Relaxed surfaces of Rh7Bi4S4 (C2/m)

Miller indices refer to the conventional cell with roughly a = 11.4 Å, b = 7.9 Å, c = 7.8 Å, beta = 126.8°. A slab's termination, or an adsorbate's site, needn't be the most stable one. Unless it was free, the lattice is the bulk crystal's, which may come from another functional.

A (001) slab (16 Bi, 28 Rh and 16 S atoms), relaxed in RPBE with the first 22 atoms held:
60
Lattice="7.1044 0 0 -2.07 13.287 0 0 0 27.2497" pbc="T T F"
Bi 3.916 2.704 11.657
Bi -0.671 9.347 11.657
Bi 1.923 6.234 12.064
Bi 4.441 12.877 12.064
S 0.315 3.034 12.243
S 5.466 5.863 12.243
S 2.832 9.677 12.243
S 0.878 12.506 12.243
Rh 1.7 1.174 12.581
Rh 4.217 7.817 12.581
Rh 5.697 3.934 13.625
Rh 1.11 10.577 13.625
Rh 0.073 0.051 14.669
Rh 2.591 6.694 14.669
S 5.929 2.005 15.007
S 3.976 4.834 15.007
S 1.342 8.649 15.007
S -0.612 11.477 15.007
Bi 2.367 1.634 15.186
Bi 4.884 8.278 15.186
Bi 0.374 5.164 15.593
Bi 2.891 11.807 15.593
S 5.001 10.746 8.031
S 5.167 1.111 8.483
S 0.743 7.606 8.544
Bi -0.541 4.484 8.638
S 2.755 4.773 8.59
Bi 1.724 11.084 8.734
Bi 4.215 7.75 8.913
Rh 4.605 12.769 8.85
Bi 1.748 1.186 9.047
Rh 4.271 3.133 9.017
Rh -0.485 9.491 9.017
Rh 4.016 10.322 10.176
Rh 4.186 -0.001 10.387
Rh 6.453 1.93 10.42
Rh 1.487 3.974 10.44
Rh -0.401 6.619 10.361
Rh 1.842 8.538 10.415
Rh 4.051 5.468 10.46
Rh -0.488 11.969 10.519
Rh 0.191 2.542 16.731
Rh 4.966 5.973 16.834
Rh 2.756 9.043 16.79
Rh 5.32 10.537 16.81
Rh 0.354 12.582 16.83
Rh 4.692 1.225 16.862
Rh 0.104 7.892 16.888
Rh 2.791 4.189 17.073
Bi 0.025 0.039 18.203
Rh 0.188 5.021 18.233
Rh 2.537 11.378 18.232
Bi 2.593 6.761 18.337
Rh 2.203 1.742 18.399
Bi 5.083 3.427 18.516
Bi 0.244 10.027 18.612
S -1.04 6.905 18.706
S 4.052 9.738 18.659
S 3.71 0.113 18.767
S 1.806 3.765 19.219

A (001) slab (16 Bi, 28 Rh and 16 S atoms), relaxed in RPBE with the first 31 atoms held:
60
Lattice="7.1044 0 0 -2.07 13.287 0 0 0 27.2497" pbc="T T F"
S 5.001 10.746 6.781
S 5.167 1.111 7.233
S 2.755 4.773 7.34
S 0.743 7.606 7.294
Bi -0.541 4.484 7.388
Bi 1.724 11.084 7.484
Rh 4.605 12.769 7.6
Bi 4.215 7.75 7.663
Bi 1.748 1.186 7.797
Rh 4.271 3.133 7.767
Rh -0.485 9.491 7.767
Rh 4.016 10.322 8.926
Rh 4.186 -0.001 9.137
Rh -0.401 6.619 9.111
Rh 6.453 1.93 9.17
Rh 1.487 3.974 9.19
Rh 4.051 5.468 9.21
Rh 1.842 8.538 9.165
Rh -0.488 11.969 9.269
Bi 3.916 2.704 10.407
Bi -0.671 9.347 10.407
Bi 1.923 6.234 10.814
Bi 4.441 12.877 10.814
S 0.315 3.034 10.993
S 5.466 5.863 10.993
S 2.832 9.677 10.993
S 0.878 12.506 10.993
Rh 1.7 1.174 11.331
Rh 4.217 7.817 11.331
Rh 5.697 3.934 12.375
Rh 1.11 10.577 12.375
Rh 2.665 6.743 13.466
S 5.881 1.903 13.647
Rh 0.481 0.308 13.822
S 1.407 8.685 13.8
S -0.504 11.546 13.801
S 4.068 4.96 13.865
Bi 5.05 8.395 13.881
Bi 2.535 2.064 13.98
Bi 3.066 11.849 14.036
Bi 0.352 5.256 14.163
Rh 0.059 2.656 15.339
Rh 4.696 1.024 15.491
Rh 2.866 9.098 15.548
Rh 5.338 10.592 15.517
Rh 5.02 6.248 15.58
Rh 0.185 8.009 15.703
Rh 0.335 12.606 15.672
Rh 2.915 4.473 15.907
Rh 2.875 11.668 16.706
Rh 0.184 5.17 16.834
Bi 0.101 0.241 16.922
Rh 2.347 1.938 16.868
Bi 5.146 3.44 17.184
Bi 2.592 6.926 17.205
Bi 0.488 10.242 17.267
S 4.117 9.882 17.395
S 3.687 0.161 17.483
S -0.984 7.045 17.49
S 1.735 3.852 17.842

A (001) slab with H added as an adsorbate (16 Bi, 1 H, 28 Rh and 16 S atoms), relaxed in RPBE with the first 31 atoms held:
61
Lattice="7.1044 0 0 -2.07 13.287 0 0 0 27.2497" pbc="T T F"
S 5.001 10.746 6.781
S 5.167 1.111 7.233
S 2.755 4.773 7.34
S 0.743 7.606 7.294
Bi -0.541 4.484 7.388
Bi 1.724 11.084 7.484
Rh 4.605 12.769 7.6
Bi 4.215 7.75 7.663
Bi 1.748 1.186 7.797
Rh 4.271 3.133 7.767
Rh -0.485 9.491 7.767
Rh 4.016 10.322 8.926
Rh 4.186 -0.001 9.137
Rh -0.401 6.619 9.111
Rh 6.453 1.93 9.17
Rh 1.487 3.974 9.19
Rh 4.051 5.468 9.21
Rh 1.842 8.538 9.165
Rh -0.488 11.969 9.269
Bi 3.916 2.704 10.407
Bi -0.671 9.347 10.407
Bi 1.923 6.234 10.814
Bi 4.441 12.877 10.814
S 0.315 3.034 10.993
S 5.466 5.863 10.993
S 2.832 9.677 10.993
S 0.878 12.506 10.993
Rh 1.7 1.174 11.331
Rh 4.217 7.817 11.331
Rh 5.697 3.934 12.375
Rh 1.11 10.577 12.375
Rh 2.658 6.741 13.465
S 5.862 1.888 13.615
Rh 0.497 0.31 13.806
S 1.466 8.699 13.834
S -0.468 11.582 13.811
S 4.13 5.013 13.9
Bi 5.046 8.384 13.862
Bi 2.523 2.116 13.992
Bi 3.038 11.893 14.049
Bi 0.397 5.221 14.171
Rh 0.037 2.647 15.31
Rh 4.693 1.081 15.496
Rh 5.364 10.708 15.549
Rh 5.198 6.269 15.584
Rh 2.965 9.157 15.556
H -0.638 9.386 15.668
Rh 0.364 12.658 15.695
Rh 0.37 8.002 15.822
Rh 3.076 4.528 15.982
Rh 2.886 11.744 16.731
Rh 2.338 2.006 16.872
Rh 0.335 5.141 16.854
Bi 0.122 0.307 16.953
Bi 5.279 3.471 17.258
Bi 2.771 6.979 17.26
S 4.15 9.975 17.432
Bi 0.587 10.34 17.382
S 3.701 0.253 17.493
S -0.836 6.993 17.547
S 1.905 3.921 17.924

A (001) slab with H added as an adsorbate (16 Bi, 1 H, 28 Rh and 16 S atoms), relaxed in RPBE with the first 31 atoms held:
61
Lattice="7.1044 0 0 -2.07 13.287 0 0 0 27.2497" pbc="T T F"
S 5.001 10.746 6.781
S 5.167 1.111 7.233
S 2.755 4.773 7.34
S 0.743 7.606 7.294
Bi -0.541 4.484 7.388
Bi 1.724 11.084 7.484
Rh 4.605 12.769 7.6
Bi 4.215 7.75 7.663
Bi 1.748 1.186 7.797
Rh 4.271 3.133 7.767
Rh -0.485 9.491 7.767
Rh 4.016 10.322 8.926
Rh 4.186 -0.001 9.137
Rh -0.401 6.619 9.111
Rh 6.453 1.93 9.17
Rh 1.487 3.974 9.19
Rh 4.051 5.468 9.21
Rh 1.842 8.538 9.165
Rh -0.488 11.969 9.269
Bi 3.916 2.704 10.407
Bi -0.671 9.347 10.407
Bi 1.923 6.234 10.814
Bi 4.441 12.877 10.814
S 0.315 3.034 10.993
S 5.466 5.863 10.993
S 2.832 9.677 10.993
S 0.878 12.506 10.993
Rh 1.7 1.174 11.331
Rh 4.217 7.817 11.331
Rh 5.697 3.934 12.375
Rh 1.11 10.577 12.375
Rh 2.697 6.78 13.488
Rh 0.373 0.256 13.759
S 5.999 2.07 13.799
S 1.383 8.664 13.765
S -0.54 11.525 13.809
Bi 2.565 1.86 13.943
S 4.037 4.894 13.852
Bi 5.057 8.311 13.919
Bi 0.455 5.15 14.156
Bi 2.918 11.858 14.204
Rh 0.289 2.592 15.51
Rh 2.828 9.045 15.513
Rh 5.333 10.558 15.526
Rh 4.743 1.316 15.615
Rh 5.025 6.031 15.626
Rh 0.4 12.67 15.584
Rh 0.204 7.876 15.667
Rh 2.888 4.105 15.811
Bi 0 0.014 16.847
Rh 0.326 5.126 16.828
Rh 2.593 11.397 16.882
Bi 2.694 6.783 17.093
Bi 5.22 3.512 17.289
Bi 0.287 10.087 17.312
S 3.801 0.158 17.427
S 4.085 9.751 17.385
Rh 2.108 1.666 17.485
S -0.935 6.932 17.485
S 1.858 3.84 17.927
H 1.427 1.31 18.852

A (001) slab with O2H added as an adsorbate (16 Bi, 1 H, 2 O, 28 Rh and 16 S atoms), relaxed in RPBE with the first 31 atoms held:
63
Lattice="7.1044 0 0 -2.07 13.287 0 0 0 27.2497" pbc="T T F"
S 5.001 10.746 6.781
S 5.167 1.111 7.233
S 2.755 4.773 7.34
S 0.743 7.606 7.294
Bi -0.541 4.484 7.388
Bi 1.724 11.084 7.484
Rh 4.605 12.769 7.6
Bi 4.215 7.75 7.663
Bi 1.748 1.186 7.797
Rh 4.271 3.133 7.767
Rh -0.485 9.491 7.767
Rh 4.016 10.322 8.926
Rh 4.186 -0.001 9.137
Rh -0.401 6.619 9.111
Rh 6.453 1.93 9.17
Rh 1.487 3.974 9.19
Rh 4.051 5.468 9.21
Rh 1.842 8.538 9.165
Rh -0.488 11.969 9.269
Bi 3.916 2.704 10.407
Bi -0.671 9.347 10.407
Bi 1.923 6.234 10.814
Bi 4.441 12.877 10.814
S 0.315 3.034 10.993
S 5.466 5.863 10.993
S 2.832 9.677 10.993
S 0.878 12.506 10.993
Rh 1.7 1.174 11.331
Rh 4.217 7.817 11.331
Rh 5.697 3.934 12.375
Rh 1.11 10.577 12.375
Rh 2.727 6.71 13.475
S 6.105 2.105 13.827
S 4.087 4.927 13.837
S 1.36 8.655 13.801
S -0.496 11.571 13.839
Rh 0.537 0.417 13.911
Bi 2.786 1.92 13.915
Bi 4.943 8.399 13.885
Bi 3.208 11.775 13.991
Bi 0.284 5.484 14.061
Rh 2.464 4.441 15.42
Rh 5.027 0.881 15.486
Rh -0.04 7.985 15.592
Rh 2.734 8.969 15.647
Rh 5.398 10.508 15.567
Rh 0.239 2.601 15.721
Rh 4.747 6.206 15.683
Rh 0.441 12.627 15.652
Rh 2.741 1.923 16.731
Rh 0.105 5.345 16.738
Rh 2.99 11.595 16.66
Bi 0.244 0.091 17.048
Bi 0.569 10.184 17.236
Bi 5.122 3.403 17.283
Bi 2.514 6.778 17.256
S 4.116 9.762 17.381
S 3.857 0.074 17.459
S 1.443 3.632 17.475
S 5.952 7.115 17.458
O 5.497 2.702 19.399
O 6.52 1.669 19.598
H 0.15 2.205 19.955

A (001) slab with O2H added as an adsorbate (16 Bi, 1 H, 2 O, 28 Rh and 16 S atoms), relaxed in RPBE with the first 31 atoms held:
63
Lattice="7.1044 0 0 -2.07 13.287 0 0 0 27.2497" pbc="T T F"
S 5.001 10.746 6.781
S 5.167 1.111 7.233
S 2.755 4.773 7.34
S 0.743 7.606 7.294
Bi -0.541 4.484 7.388
Bi 1.724 11.084 7.484
Rh 4.605 12.769 7.6
Bi 4.215 7.75 7.663
Bi 1.748 1.186 7.797
Rh 4.271 3.133 7.767
Rh -0.485 9.491 7.767
Rh 4.016 10.322 8.926
Rh 4.186 -0.001 9.137
Rh -0.401 6.619 9.111
Rh 6.453 1.93 9.17
Rh 1.487 3.974 9.19
Rh 4.051 5.468 9.21
Rh 1.842 8.538 9.165
Rh -0.488 11.969 9.269
Bi 3.916 2.704 10.407
Bi -0.671 9.347 10.407
Bi 1.923 6.234 10.814
Bi 4.441 12.877 10.814
S 0.315 3.034 10.993
S 5.466 5.863 10.993
S 2.832 9.677 10.993
S 0.878 12.506 10.993
Rh 1.7 1.174 11.331
Rh 4.217 7.817 11.331
Rh 5.697 3.934 12.375
Rh 1.11 10.577 12.375
Rh 2.757 6.744 13.527
S 6.102 2.113 13.822
S 4.064 4.907 13.791
S 1.33 8.65 13.808
S -0.479 11.572 13.849
Rh 0.514 0.419 13.863
Bi 2.782 1.887 13.925
Bi 4.944 8.401 13.891
Bi 3.199 11.782 13.98
Bi 0.318 5.467 14.083
Rh 2.525 4.361 15.428
Rh 5.05 0.899 15.505
Rh -0.068 7.979 15.624
Rh 2.713 8.943 15.635
Rh 5.393 10.532 15.554
Rh 0.467 12.712 15.581
Rh 0.241 2.621 15.707
Rh 4.792 6.051 15.687
Rh 2.939 11.565 16.637
Rh 2.75 1.924 16.774
Rh 0.212 5.37 16.769
Bi 0.252 0.043 16.986
Bi 5.025 3.575 17.116
S 4.122 9.752 17.348
Bi 2.508 6.847 17.367
Bi 0.62 10.083 17.367
S 3.856 0.067 17.46
S 1.413 3.587 17.516
S 5.934 7.054 17.46
O 1.374 8.451 18.999
H 2.89 9.324 19.801
O 2.023 9.043 20.163

A (001) slab (16 Bi, 28 Rh and 16 S atoms), relaxed in RPBE with the first 31 atoms held:
60
Lattice="7.1044 0 0 -2.07 13.287 0 0 0 27.2497" pbc="T T F"
S 5.001 10.746 6.781
S 5.167 1.111 7.233
S 2.755 4.773 7.34
S 0.743 7.606 7.294
Bi -0.541 4.484 7.388
Bi 1.724 11.084 7.484
Rh 4.605 12.769 7.6
Bi 4.215 7.75 7.663
Bi 1.748 1.186 7.797
Rh 4.271 3.133 7.767
Rh -0.485 9.491 7.767
Rh 4.016 10.322 8.926
Rh 4.186 -0.001 9.137
Rh -0.401 6.619 9.111
Rh 6.453 1.93 9.17
Rh 1.487 3.974 9.19
Rh 4.051 5.468 9.21
Rh 1.842 8.538 9.165
Rh -0.488 11.969 9.269
Bi 3.916 2.704 10.407
Bi -0.671 9.347 10.407
Bi 1.923 6.234 10.814
Bi 4.441 12.877 10.814
S 0.315 3.034 10.993
S 5.466 5.863 10.993
S 2.832 9.677 10.993
S 0.878 12.506 10.993
Rh 1.7 1.174 11.331
Rh 4.217 7.817 11.331
Rh 5.697 3.934 12.375
Rh 1.11 10.577 12.375
Rh 2.752 6.739 13.504
S 6.099 2.099 13.811
S 4.077 4.922 13.819
S 1.346 8.647 13.793
S -0.495 11.57 13.84
Rh 0.537 0.421 13.919
Bi 2.782 1.909 13.914
Bi 4.932 8.397 13.883
Bi 3.206 11.777 13.974
Bi 0.326 5.451 14.07
Rh 5.011 0.884 15.466
Rh 2.529 4.381 15.465
Rh -0.073 7.953 15.547
Rh 2.708 8.933 15.65
Rh 5.395 10.502 15.565
Rh 0.201 2.635 15.705
Rh 4.776 6.075 15.743
Rh 0.434 12.608 15.667
Rh 2.985 11.58 16.639
Rh 2.712 1.896 16.746
Rh 0.2 5.365 16.757
Bi 0.234 0.081 17.003
Bi 5.005 3.572 17.129
Bi 0.569 10.151 17.219
Bi 2.57 6.768 17.295
S 4.106 9.742 17.364
S 3.875 0.076 17.456
S 1.389 3.572 17.52
S 5.992 7.097 17.461

A (001) slab (16 Bi, 28 Rh and 16 S atoms), relaxed in r2SCAN with the first 22 atoms held:
60
Lattice="6.9986 0 0 -2.0834 13.1059 0 0 0 27.0443" pbc="T T F"
Bi 3.8 2.634 11.596
Bi -0.741 9.187 11.596
Bi 1.843 6.127 11.953
Bi 4.3 12.68 11.953
S 0.267 2.974 12.186
S 5.336 5.759 12.186
S 2.725 9.527 12.186
S 0.795 12.312 12.186
Rh 1.64 1.136 12.532
Rh 4.097 7.689 12.532
Rh 5.525 3.829 13.522
Rh 0.984 10.382 13.522
Rh 2.412 6.521 14.513
Rh 4.87 13.074 14.513
S 5.715 1.899 14.859
S 3.785 4.684 14.859
S 1.174 8.452 14.859
S -0.756 11.237 14.859
Bi 2.209 1.531 15.091
Bi 4.667 8.084 15.091
Bi 0.252 5.024 15.448
Bi 2.709 11.577 15.448
S 4.864 10.579 7.994
S 5.104 1.046 8.478
S 0.667 7.475 8.511
Bi -0.564 4.408 8.627
S 2.694 4.684 8.553
Bi 1.591 10.911 8.693
Rh 4.607 12.629 8.705
Bi 4.052 7.65 8.875
Bi 1.768 1.174 8.979
Rh 4.196 3.05 9.009
Rh -0.573 9.316 9.005
Rh 3.848 10.252 10.129
Rh -0.42 6.505 10.347
Rh 2.004 13.066 10.329
Rh 6.374 1.861 10.37
Rh 1.44 3.917 10.413
Rh 3.963 5.387 10.399
Rh 1.759 8.42 10.363
Rh -0.584 11.761 10.504
Rh 0.094 2.449 16.541
Rh 2.546 8.823 16.645
Rh 5.069 10.294 16.631
Rh 4.506 1.144 16.715
Rh 4.75 5.79 16.681
Rh -0.069 7.706 16.698
Rh 0.135 12.349 16.674
Rh 2.662 3.959 16.915
Rh 0.083 4.895 18.04
Rh 2.314 11.161 18.036
Bi 4.741 13.036 18.066
Bi 2.457 6.56 18.169
Rh 1.903 1.582 18.34
Bi 4.919 3.3 18.351
Bi 0.075 9.803 18.418
S 5.842 6.736 18.533
S 3.815 9.527 18.491
S 3.489 0.059 18.566
S 1.646 3.632 19.05

A (001) slab (8 Bi, 14 Rh and 8 S atoms), relaxed in r2SCAN with the first 11 atoms held:
30
Lattice="6.9986 0 0 -2.4576 6.5529 0 0 0 26.0537" pbc="T T F"
Bi 3.198 2.634 11.596
Bi -1.843 6.127 11.953
S -0.267 2.974 12.186
S 1.663 5.759 12.186
Rh 5.359 1.136 12.532
Rh 1.473 3.829 13.522
Rh -2.412 6.521 14.513
S 1.284 1.899 14.859
S 3.214 4.684 14.859
Bi 4.789 1.531 15.091
Bi -0.252 5.024 15.448
Rh 6.97 0.02 7.731
S 1.849 0.886 8.481
S 4.361 4.511 8.481
Bi 0.657 4.395 8.671
Rh 2.826 2.891 8.957
Bi 5.149 1.282 9.09
Rh 0.628 1.865 10.33
Rh 3.015 5.309 10.33
Rh -1.395 3.918 10.419
Rh 0.383 6.483 10.419
Rh 2.563 1.089 16.66
Rh -0.055 2.286 16.718
Rh 4.421 3.771 16.66
Rh 2.381 5.802 16.718
Rh 0.158 4.741 18.004
Bi -2.269 6.422 18.085
Bi 2.342 3.227 18.356
S 3.669 0.151 18.52
S 5.688 3.065 18.52

A (111) slab (12 Bi, 21 Rh and 12 S atoms), relaxed in r2SCAN with the first 18 atoms held:
45
Lattice="6.9986 0 0 0.6101 11.2096 0 0 0 26.0008" pbc="T T F"
S 0.267 0.321 10.908
Rh 4.601 8.68 11.161
S 1.327 5.829 11.414
Bi 3.8 0.271 11.587
Rh 1.64 2.035 11.653
Rh 1.959 9.703 11.856
Rh 6.262 0.182 13
Bi 6.384 3.004 13.009
S 2.878 3.439 13.023
Rh 3.068 5.786 13
S 3.257 8.134 12.978
Bi 6.75 8.569 12.992
Rh 4.176 1.87 14.145
Rh 4.496 9.537 14.347
Bi 1.725 0.092 14.414
S 4.808 5.744 14.587
Rh 1.534 2.893 14.84
S 5.258 0.042 15.092
S 3.597 5.865 7.386
Bi 7.018 6.391 7.669
Rh 0.414 3.849 8.055
Rh 4.743 4.503 8.82
Rh 4.707 7.276 8.783
S 5.92 2.588 9.121
Rh 2.229 5.905 9.21
Bi 2.519 2.947 9.281
Bi 2.428 8.847 9.251
S 5.901 9.281 9.302
Rh 5.605 0.392 9.39
Rh 7.217 7.681 10.416
Rh 6.896 4 10.676
Bi 4.981 5.883 11.073
Bi 1.109 5.763 14.885
Rh 5.957 3.925 15.533
Rh 6.065 7.543 15.533
Rh 6.962 0.016 16.554
S 0.231 2.368 16.723
Bi 3.702 2.819 16.732
Rh 3.937 5.667 16.705
Bi 3.83 8.654 16.798
S 7.24 9.042 16.91
Rh 1.469 7.142 17.114
Rh 1.339 4.396 17.189
Bi 6.204 5.831 18.089
S 2.569 5.753 18.557
